Relaxed structures from a DFT study of interstitial Cu at the I2 stacking fault on (0001) in GaN (P63mc)

They can include metastable forms and reference structures, such as a clean host or a free molecule. Learned potentials proposed many of the starting structures, and made any amorphous part.

A guest at one site (CuGa120N120, charge +1), relaxed in r2SCAN:
241
Lattice="9.551 -5.5143 0 0 11.0286 0 -1.5918 -0.9191 25.9299" pbc="T T T"
Ga 4.776 -2.757 0.002
Ga 7.96 -2.757 0.001
Ga 0.001 0 0.002
Ga 3.184 0 0.001
Ga 6.369 0 0.001
Ga 1.592 2.757 0.001
Ga 4.776 2.757 0
Ga 7.96 2.757 0.001
Ga 0.001 5.515 0.002
Ga 3.185 5.515 0.001
Ga 6.368 5.515 0.001
Ga 1.593 8.272 0.001
N 4.776 -2.757 1.951
N 7.96 -2.757 1.951
N 0.001 0 1.951
N 3.185 0 1.951
N 6.369 0 1.95
N 1.593 2.757 1.951
N 4.776 2.757 1.95
N 7.96 2.757 1.95
N 0.001 5.514 1.951
N 3.185 5.515 1.95
N 6.368 5.514 1.95
N 1.593 8.272 1.951
Ga 6.368 -3.676 2.584
Ga 1.593 -0.918 2.585
Ga 4.777 -0.918 2.585
Ga 7.96 -0.919 2.585
Ga 0.001 1.838 2.585
Ga 3.185 1.838 2.585
Ga 6.368 1.838 2.584
Ga 1.593 4.596 2.585
Ga 4.776 4.596 2.584
Ga 7.96 4.595 2.585
Ga 0.001 7.353 2.584
Ga 3.185 7.353 2.585
N 6.369 -3.676 4.535
N 1.592 -0.918 4.538
N 4.777 -0.918 4.538
N 7.961 -0.919 4.538
N 0.001 1.838 4.538
N 3.185 1.839 4.538
N 6.368 1.838 4.538
N 1.594 4.596 4.538
N 4.776 4.596 4.538
N 7.959 4.595 4.538
N 0.001 7.353 4.535
N 3.185 7.354 4.538
Ga 4.778 -2.756 5.167
Ga 7.96 -2.758 5.167
Ga 0 0 5.168
Ga 3.185 0 5.168
Ga 6.37 0 5.168
Ga 1.593 2.758 5.168
Ga 4.777 2.758 5.167
Ga 7.961 2.756 5.167
Ga 0.002 5.516 5.167
Ga 3.185 5.516 5.168
Ga 6.367 5.516 5.167
Ga 1.591 8.272 5.167
N 4.78 -2.755 7.122
N 7.96 -2.76 7.122
N -0.003 -0.002 7.126
N 3.185 0 7.124
N 6.373 -0.002 7.126
N 1.592 2.758 7.124
N 4.777 2.758 7.124
N 7.961 2.754 7.122
N 0.004 5.517 7.122
N 3.185 5.519 7.126
N 6.366 5.517 7.122
N 1.59 8.273 7.122
Ga 1.591 -0.919 7.749
Ga 4.778 -0.919 7.749
Ga 7.969 -0.924 7.746
Ga 0 1.837 7.749
Ga 3.185 1.839 7.749
Ga 6.37 1.837 7.749
Ga 1.593 4.597 7.749
Ga 4.776 4.597 7.749
Ga 7.952 4.591 7.746
Ga 3.185 7.363 7.745
Ga 6.369 -3.676 7.757
Ga 0.001 7.353 7.757
N 6.369 -3.676 9.718
N 1.587 -0.915 9.71
N 4.783 -0.915 9.71
N 7.983 -0.931 9.703
N 0.001 1.831 9.71
N 3.185 1.838 9.708
N 6.369 1.831 9.71
N 1.599 4.6 9.71
N 4.771 4.6 9.71
N 7.939 4.583 9.703
N 0.001 7.353 9.718
N 3.185 7.379 9.702
Ga 7.966 -2.764 10.346
Ga 4.781 -2.749 10.346
Ga -0.025 -0.015 10.3
Ga 3.185 0 10.325
Ga 6.395 -0.015 10.299
Ga 1.593 2.758 10.325
Ga 4.777 2.758 10.325
Ga 7.955 2.75 10.346
Ga 0.01 5.514 10.346
Ga 3.185 5.546 10.298
Ga 6.36 5.514 10.346
Ga 1.589 8.28 10.346
N 7.975 -2.775 12.308
N 4.785 -2.735 12.308
N -0.096 -0.056 12.267
N 6.468 -0.057 12.266
N 3.185 -0.01 12.292
N 7.946 2.739 12.308
N 1.584 2.763 12.292
N 4.785 2.762 12.292
N 0.025 5.511 12.308
N 6.346 5.511 12.308
N 3.185 5.63 12.265
N 1.584 8.294 12.308
Ga 1.422 0.82 12.866
Ga 4.95 0.817 12.864
Ga 3.183 3.879 12.863
Ga 7.917 -4.6 12.96
Ga 6.395 -1.873 12.96
Ga 3.185 -1.841 12.961
Ga 8.004 0.914 12.96
Ga -0.001 3.678 12.961
Ga 6.371 3.678 12.961
Ga 1.575 6.474 12.96
Ga 4.795 6.474 12.96
Ga -0.025 9.156 12.96
Cu 3.19 1.843 13.646
N 7.956 -4.598 14.909
N 3.184 -1.838 14.913
N 6.373 -1.841 14.909
N 1.582 0.912 14.922
N 4.787 0.912 14.922
N 7.964 0.916 14.909
N 0.001 3.676 14.913
N 3.184 3.689 14.922
N 6.368 3.676 14.913
N 1.593 6.438 14.909
N 4.776 6.438 14.909
N -0.004 9.188 14.909
Ga 6.368 -3.676 15.568
Ga 1.589 -0.931 15.568
Ga 4.78 -0.931 15.568
Ga 7.961 -0.919 15.566
Ga -0.011 1.841 15.568
Ga 6.38 1.841 15.568
Ga 1.584 4.604 15.568
Ga 4.785 4.604 15.568
Ga 7.959 4.595 15.566
Ga 0.001 7.352 15.568
Ga 3.185 7.353 15.566
Ga 3.183 1.837 15.808
N 6.368 -3.676 17.511
N 1.592 -0.919 17.517
N 4.777 -0.919 17.517
N 7.961 -0.92 17.512
N 0.001 1.838 17.517
N 6.368 1.838 17.517
N 1.593 4.595 17.517
N 4.776 4.595 17.517
N 7.959 4.595 17.512
N 0.001 7.352 17.511
N 3.184 7.353 17.512
N 3.184 1.838 17.652
Ga 7.956 -4.597 18.163
Ga 3.184 -1.84 18.167
Ga 6.371 -1.841 18.163
Ga 1.559 0.899 18.207
Ga 4.81 0.899 18.207
Ga 7.964 0.918 18.163
Ga 0 3.677 18.167
Ga 3.184 3.715 18.207
Ga 6.369 3.677 18.167
Ga 1.592 6.437 18.163
Ga 4.777 6.437 18.163
Ga -0.002 9.188 18.163
N 7.959 -4.595 20.108
N 3.184 -1.838 20.111
N 6.369 -1.839 20.108
N 1.585 0.915 20.135
N 4.784 0.915 20.135
N 7.961 0.919 20.108
N 0.001 3.676 20.111
N 3.184 3.685 20.135
N 6.368 3.676 20.111
N 1.592 6.434 20.108
N 4.777 6.434 20.108
N 0 9.19 20.108
Ga 6.368 -3.676 20.755
Ga 1.591 -0.927 20.766
Ga 4.778 -0.927 20.766
Ga 7.959 -0.919 20.756
Ga -0.007 1.841 20.766
Ga 3.184 1.838 20.763
Ga 6.375 1.841 20.766
Ga 1.587 4.6 20.766
Ga 4.782 4.6 20.766
Ga 7.961 4.596 20.756
Ga 0.001 7.352 20.755
Ga 3.184 7.352 20.756
N 6.368 -3.676 22.701
N 1.593 -0.921 22.708
N 4.776 -0.921 22.708
N 7.959 -0.919 22.701
N -0.001 1.839 22.708
N 3.184 1.838 22.706
N 6.37 1.839 22.708
N 1.59 4.597 22.707
N 4.778 4.597 22.708
N 7.961 4.596 22.701
N 0.001 7.353 22.701
N 3.184 7.352 22.701
Ga 7.958 -4.596 23.346
Ga 3.184 -1.84 23.348
Ga 6.369 -1.839 23.346
Ga 1.592 0.919 23.346
Ga 4.777 0.919 23.346
Ga 7.962 0.919 23.346
Ga -0.001 3.677 23.348
Ga 3.184 3.677 23.346
Ga 6.37 3.677 23.348
Ga 1.592 6.435 23.346
Ga 4.777 6.435 23.346
Ga -0.001 9.19 23.346
N 7.959 -4.595 25.293
N 3.185 -1.838 25.294
N 6.369 -1.838 25.293
N 1.592 0.919 25.293
N 4.777 0.919 25.293
N 7.961 0.919 25.293
N 0 3.677 25.294
N 3.184 3.677 25.293
N 6.369 3.677 25.294
N 1.593 6.434 25.293
N 4.776 6.434 25.293
N 0 9.191 25.293

A guest at one site (CuGa120N120, charge +1), relaxed in r2SCAN:
241
Lattice="9.551 -5.5143 0 0 11.0286 0 -1.5918 -0.9191 25.9299" pbc="T T T"
Cu 1.592 0.92 1.35
N 4.775 -2.762 1.939
N 7.926 -2.737 1.939
N 6.372 0.005 1.939
N 4.809 2.777 1.939
N 7.961 2.752 1.939
N -0.005 5.517 1.939
N 3.189 5.517 1.939
N 6.363 5.519 1.939
N 1.592 8.234 1.939
N -0.049 -0.028 1.955
N 3.234 -0.028 1.955
N 1.592 2.815 1.955
Ga 6.353 -3.68 2.594
Ga 4.813 -0.94 2.601
Ga 7.956 -0.903 2.594
Ga 6.383 1.834 2.594
Ga 1.592 4.64 2.601
Ga 4.779 4.611 2.594
Ga 7.922 4.574 2.601
Ga -0.011 7.342 2.594
Ga 3.195 7.342 2.594
Ga 1.592 -1.039 2.673
Ga -0.104 1.899 2.673
Ga 3.288 1.899 2.673
N 6.367 -3.675 4.542
N 4.78 -0.921 4.544
N 7.959 -0.917 4.542
N 6.369 1.839 4.542
N 1.592 4.601 4.544
N 4.777 4.597 4.542
N 7.955 4.594 4.544
N 0 7.352 4.542
N 3.185 7.352 4.542
N 1.592 -0.929 4.577
N -0.009 1.845 4.577
N 3.194 1.844 4.577
Ga 4.775 -2.759 5.197
Ga 7.94 -2.745 5.215
Ga -0.01 -0.005 5.204
Ga 3.194 -0.005 5.204
Ga 6.37 0.003 5.197
Ga 1.592 2.77 5.203
Ga 4.795 2.769 5.215
Ga 7.961 2.755 5.197
Ga -0.003 5.515 5.197
Ga 3.187 5.515 5.197
Ga 6.366 5.518 5.197
Ga 1.592 8.25 5.215
N 4.775 -2.757 7.139
N 7.956 -2.754 7.149
N -0.001 0 7.141
N 3.185 0 7.141
N 6.368 0.002 7.139
N 1.592 2.759 7.141
N 4.78 2.76 7.149
N 7.961 2.758 7.139
N 0 5.515 7.139
N 3.185 5.515 7.139
N 6.368 5.516 7.139
N 1.592 8.268 7.149
Ga 6.365 -3.676 7.792
Ga 1.592 -0.919 7.789
Ga 4.778 -0.919 7.789
Ga 7.959 -0.915 7.792
Ga 0 1.839 7.789
Ga 3.185 1.84 7.789
Ga 6.371 1.838 7.792
Ga 1.592 4.598 7.789
Ga 4.777 4.599 7.792
Ga 7.958 4.595 7.789
Ga -0.002 7.351 7.792
Ga 3.186 7.351 7.792
N 6.367 -3.676 9.734
N 1.592 -0.918 9.732
N 4.777 -0.918 9.732
N 7.96 -0.917 9.734
N 0 1.839 9.732
N 3.184 1.839 9.732
N 6.369 1.839 9.734
N 1.592 4.597 9.732
N 4.776 4.597 9.734
N 7.959 4.596 9.732
N 0 7.353 9.734
N 3.185 7.353 9.734
Ga 4.776 -2.756 10.377
Ga 7.96 -2.756 10.375
Ga 0 0.001 10.374
Ga 3.184 0.001 10.374
Ga 6.368 0.001 10.377
Ga 1.592 2.758 10.374
Ga 4.776 2.758 10.375
Ga 7.96 2.758 10.377
Ga 0.001 5.515 10.377
Ga 3.184 5.515 10.377
Ga 6.368 5.515 10.377
Ga 1.592 8.272 10.375
N 4.776 -2.756 12.324
N 7.96 -2.756 12.323
N 0 0.001 12.322
N 3.184 0.001 12.322
N 6.368 0.001 12.324
N 1.592 2.758 12.322
N 4.776 2.758 12.323
N 7.96 2.758 12.324
N 0.001 5.515 12.324
N 3.184 5.515 12.324
N 6.368 5.515 12.324
N 1.592 8.273 12.323
Ga 7.96 -4.594 12.964
Ga 3.184 -1.837 12.964
Ga 6.368 -1.837 12.964
Ga 1.592 0.92 12.964
Ga 4.776 0.92 12.964
Ga 7.96 0.92 12.964
Ga 0.001 3.677 12.964
Ga 3.184 3.677 12.964
Ga 6.368 3.677 12.964
Ga 1.592 6.435 12.964
Ga 4.776 6.434 12.964
Ga 0.001 9.192 12.964
N 7.96 -4.595 14.915
N 3.184 -1.837 14.914
N 6.368 -1.837 14.915
N 1.592 0.92 14.915
N 4.776 0.92 14.914
N 7.96 0.92 14.915
N 0 3.677 14.914
N 3.184 3.677 14.914
N 6.368 3.677 14.915
N 1.592 6.434 14.915
N 4.776 6.434 14.915
N 0 9.192 14.915
Ga 6.368 -3.676 15.553
Ga 1.592 -0.918 15.554
Ga 4.776 -0.918 15.553
Ga 7.96 -0.918 15.553
Ga 0 1.839 15.554
Ga 3.184 1.839 15.553
Ga 6.368 1.839 15.553
Ga 1.592 4.596 15.553
Ga 4.776 4.596 15.553
Ga 7.96 4.596 15.554
Ga 0 7.354 15.553
Ga 3.184 7.354 15.553
N 6.368 -3.676 17.505
N 1.592 -0.918 17.507
N 4.776 -0.919 17.504
N 7.96 -0.918 17.504
N 0 1.839 17.507
N 3.183 1.839 17.505
N 6.367 1.839 17.504
N 1.592 4.596 17.504
N 4.776 4.596 17.504
N 7.96 4.596 17.507
N 0 7.354 17.505
N 3.184 7.354 17.504
Ga 7.959 -4.594 18.139
Ga 3.185 -1.838 18.138
Ga 6.368 -1.837 18.136
Ga 1.592 0.92 18.139
Ga 4.776 0.92 18.136
Ga 7.96 0.92 18.136
Ga 0 3.678 18.138
Ga 3.184 3.677 18.136
Ga 6.367 3.677 18.138
Ga 1.592 6.434 18.136
Ga 4.776 6.434 18.136
Ga 0 9.191 18.139
N 7.959 -4.594 20.096
N 3.185 -1.838 20.094
N 6.368 -1.837 20.09
N 1.593 0.92 20.096
N 4.776 0.92 20.09
N 7.959 0.92 20.09
N 0 3.679 20.094
N 3.184 3.677 20.09
N 6.366 3.676 20.094
N 1.592 6.435 20.09
N 4.776 6.434 20.09
N 0 9.191 20.096
Ga 6.365 -3.674 20.72
Ga 1.594 -0.919 20.721
Ga 4.779 -0.917 20.72
Ga 7.957 -0.916 20.72
Ga 0 1.841 20.721
Ga 3.187 1.841 20.72
Ga 6.367 1.836 20.72
Ga 1.594 4.598 20.72
Ga 4.773 4.597 20.72
Ga 7.958 4.595 20.721
Ga 0 7.35 20.72
Ga 3.184 7.35 20.72
N 6.363 -3.673 22.678
N 1.597 -0.921 22.684
N 4.782 -0.917 22.677
N 7.955 -0.914 22.677
N 0 1.844 22.684
N 3.188 1.841 22.678
N 6.366 1.833 22.677
N 1.596 4.601 22.677
N 4.77 4.597 22.677
N 7.955 4.593 22.684
N 0 7.348 22.678
N 3.186 7.347 22.677
Ga 7.954 -4.591 23.294
Ga 3.199 -1.846 23.29
Ga 6.37 -1.836 23.313
Ga 1.598 0.923 23.294
Ga 4.775 0.917 23.313
Ga 7.958 0.922 23.313
Ga 0 3.694 23.29
Ga 3.182 3.678 23.313
Ga 6.353 3.668 23.29
Ga 1.594 6.436 23.313
Ga 4.776 6.432 23.313
Ga 0 9.185 23.294
N 7.951 -4.589 25.26
N 3.223 -1.86 25.252
N 6.375 -1.838 25.274
N 1.601 0.925 25.26
N 4.772 0.914 25.274
N 7.956 0.926 25.274
N 0 3.722 25.252
N 3.177 3.677 25.274
N 6.328 3.654 25.252
N 1.596 6.441 25.274
N 4.78 6.428 25.274
N 0 9.181 25.26
Ga 1.659 -0.957 25.832
Ga 0 1.916 25.832
Ga 7.893 4.557 25.832
Ga 6.361 -3.672 25.91
Ga 4.791 -0.919 25.914
Ga 7.952 -0.905 25.914
Ga 3.19 1.842 25.91
Ga 6.36 1.826 25.914
Ga 1.6 4.609 25.914
Ga 4.761 4.596 25.914
Ga 0 7.346 25.91
Ga 3.192 7.34 25.914

A guest at one site (CuGa120N120, charge +1), relaxed in r2SCAN:
241
Lattice="9.551 -5.5143 0 0 11.0286 0 -1.5918 -0.9191 25.9299" pbc="T T T"
Ga 7.922 -2.735 0.008
Ga 6.383 0.005 0.001
Ga 9.54 0.011 0.001
Ga 7.956 2.742 0.001
Ga 4.813 2.779 0.008
Ga 3.195 5.525 0.001
Ga 6.352 5.519 0.001
Ga 1.592 8.228 0.008
Ga 4.779 8.256 0.001
Ga 3.288 -0.06 0.081
Ga 1.592 2.878 0.081
Ga 9.447 5.454 0.081
N 4.776 -2.758 1.949
N 6.368 0 1.949
N 7.959 2.757 1.949
N 0 5.515 1.949
N 3.184 5.515 1.949
N 6.366 5.514 1.949
N 7.955 -2.754 1.951
N -0.01 -0.005 1.985
N 3.193 -0.005 1.985
N 1.592 2.769 1.985
N 4.78 2.76 1.951
N 1.592 8.267 1.951
Ga 6.366 -3.679 2.604
Ga 1.592 -0.931 2.611
Ga 4.795 -0.93 2.622
Ga 7.961 -0.916 2.604
Ga -0.01 1.844 2.611
Ga 3.194 1.844 2.611
Ga 6.369 1.836 2.604
Ga 1.592 4.618 2.622
Ga 4.774 4.598 2.604
Ga 7.94 4.584 2.622
Ga -0.003 7.352 2.604
Ga 3.187 7.352 2.604
N 6.368 -3.677 4.547
N 1.592 -0.92 4.549
N 7.96 -0.918 4.547
N -0.001 1.839 4.549
N 3.185 1.839 4.549
N 6.368 1.837 4.547
N 4.775 4.596 4.547
N -0.001 7.353 4.547
N 3.185 7.353 4.547
N 4.78 -0.921 4.556
N 1.592 4.6 4.556
N 7.955 4.593 4.556
Ga 4.776 -2.76 5.199
Ga 7.958 -2.756 5.197
Ga -0.001 0 5.196
Ga 3.185 0 5.196
Ga 6.371 0.001 5.199
Ga 1.592 2.758 5.196
Ga 4.777 2.758 5.197
Ga 7.959 2.754 5.199
Ga -0.002 5.517 5.199
Ga 3.186 5.517 5.199
Ga 6.364 5.515 5.199
Ga 1.592 8.27 5.197
N 4.776 -2.758 7.141
N 7.959 -2.757 7.139
N 0 0 7.139
N 3.184 0 7.139
N 6.368 0.001 7.141
N 1.592 2.757 7.139
N 4.776 2.758 7.139
N 7.959 2.757 7.141
N -0.001 5.515 7.141
N 3.184 5.515 7.141
N 6.367 5.515 7.141
N 1.592 8.271 7.139
Ga 6.368 -3.676 7.785
Ga 1.592 -0.919 7.783
Ga 4.776 -0.919 7.783
Ga 7.959 -0.919 7.785
Ga 0 1.838 7.783
Ga 3.184 1.838 7.783
Ga 6.367 1.838 7.785
Ga 1.592 4.596 7.783
Ga 4.776 4.595 7.785
Ga 7.959 4.595 7.784
Ga 0 7.353 7.785
Ga 3.184 7.353 7.785
N 6.368 -3.676 9.731
N 1.592 -0.919 9.729
N 4.776 -0.919 9.729
N 7.959 -0.919 9.731
N 0 1.838 9.729
N 3.184 1.838 9.729
N 6.368 1.838 9.731
N 1.592 4.595 9.729
N 4.776 4.595 9.731
N 7.96 4.596 9.73
N 0 7.353 9.731
N 3.184 7.353 9.731
Ga 4.776 -2.757 10.368
Ga 7.96 -2.757 10.369
Ga 0 0 10.369
Ga 3.184 0 10.368
Ga 6.367 0 10.368
Ga 1.592 2.757 10.368
Ga 4.776 2.757 10.368
Ga 7.96 2.758 10.369
Ga 0 5.514 10.368
Ga 3.184 5.514 10.368
Ga 6.368 5.515 10.369
Ga 1.592 8.272 10.369
N 4.775 -2.757 12.319
N 7.959 -2.757 12.32
N 0 0 12.32
N 3.184 0.001 12.319
N 6.367 0 12.319
N 1.592 2.757 12.319
N 4.776 2.758 12.319
N 7.96 2.758 12.32
N 0 5.514 12.319
N 3.184 5.515 12.319
N 6.368 5.515 12.32
N 1.592 8.272 12.32
Ga 7.959 -4.595 12.958
Ga 3.183 -1.837 12.956
Ga 6.367 -1.838 12.956
Ga 1.592 0.919 12.957
Ga 4.776 0.919 12.956
Ga 7.96 0.919 12.956
Ga 0 3.676 12.956
Ga 3.184 3.676 12.956
Ga 6.368 3.677 12.956
Ga 1.592 6.434 12.956
Ga 4.776 6.434 12.956
Ga 0 9.191 12.958
N 7.959 -4.595 14.912
N 3.183 -1.837 14.91
N 6.367 -1.838 14.91
N 1.592 0.919 14.912
N 4.775 0.92 14.91
N 7.96 0.919 14.91
N 0 3.676 14.91
N 3.184 3.676 14.91
N 6.368 3.677 14.91
N 1.592 6.434 14.91
N 4.776 6.434 14.91
N 0 9.191 14.912
Ga 6.367 -3.676 15.546
Ga 1.592 -0.919 15.547
Ga 4.775 -0.919 15.544
Ga 7.959 -0.919 15.544
Ga 0 1.838 15.547
Ga 3.184 1.839 15.546
Ga 6.368 1.838 15.544
Ga 1.592 4.595 15.544
Ga 4.776 4.596 15.544
Ga 7.959 4.595 15.547
Ga 0 7.352 15.546
Ga 3.184 7.353 15.544
N 6.366 -3.675 17.502
N 1.592 -0.919 17.504
N 4.775 -0.919 17.498
N 7.959 -0.919 17.498
N 0 1.839 17.504
N 3.185 1.839 17.502
N 6.368 1.838 17.498
N 1.592 4.595 17.498
N 4.776 4.596 17.498
N 7.959 4.595 17.504
N 0 7.351 17.502
N 3.183 7.353 17.498
Ga 7.958 -4.594 18.128
Ga 3.186 -1.839 18.128
Ga 6.367 -1.835 18.127
Ga 1.594 0.92 18.129
Ga 4.778 0.918 18.127
Ga 7.957 0.917 18.127
Ga 0 3.68 18.128
Ga 3.184 3.679 18.127
Ga 6.365 3.675 18.128
Ga 1.594 6.432 18.127
Ga 4.773 6.433 18.127
Ga 0 9.189 18.128
N 7.954 -4.592 20.091
N 3.188 -1.84 20.086
N 6.365 -1.832 20.084
N 1.597 0.922 20.091
N 4.782 0.918 20.084
N 7.955 0.915 20.084
N 0 3.682 20.086
N 3.186 3.682 20.084
N 6.363 3.674 20.086
N 1.596 6.429 20.084
N 4.769 6.432 20.084
N 0 9.185 20.091
Ga 6.352 -3.667 20.698
Ga 1.597 -0.922 20.701
Ga 4.775 -0.916 20.721
Ga 7.957 -0.92 20.721
Ga 0 1.845 20.701
Ga 3.199 1.847 20.698
Ga 6.37 1.837 20.721
Ga 1.594 4.594 20.721
Ga 4.776 4.598 20.721
Ga 7.954 4.592 20.701
Ga 0 7.335 20.698
Ga 3.181 7.352 20.721
N 6.328 -3.653 22.659
N 1.601 -0.924 22.668
N 4.772 -0.912 22.681
N 7.956 -0.925 22.681
N 0 1.848 22.668
N 6.375 1.839 22.681
N 3.223 1.861 22.659
N 1.595 4.589 22.681
N 4.779 4.602 22.681
N 7.95 4.59 22.668
N 0 7.307 22.659
N 3.176 7.353 22.681
Ga 7.892 -4.556 23.239
Ga 1.659 0.958 23.239
Ga 0 9.114 23.239
Ga 3.19 -1.841 23.317
Ga 6.36 -1.825 23.321
Ga 4.791 0.92 23.321
Ga 7.952 0.906 23.321
Ga 0 3.684 23.317
Ga 3.191 3.689 23.321
Ga 6.361 3.673 23.317
Ga 1.599 6.42 23.321
Ga 4.76 6.434 23.321
Cu 0 0 24.688
N 7.909 -4.566 25.292
N 3.217 -1.857 25.276
N 6.369 -1.832 25.276
N 1.642 0.948 25.292
N 4.78 0.916 25.276
N 7.954 0.918 25.276
N 0 3.715 25.276
N 3.183 3.682 25.276
N 6.334 3.657 25.276
N 1.597 6.432 25.276
N 4.771 6.43 25.276
N 0 9.133 25.292
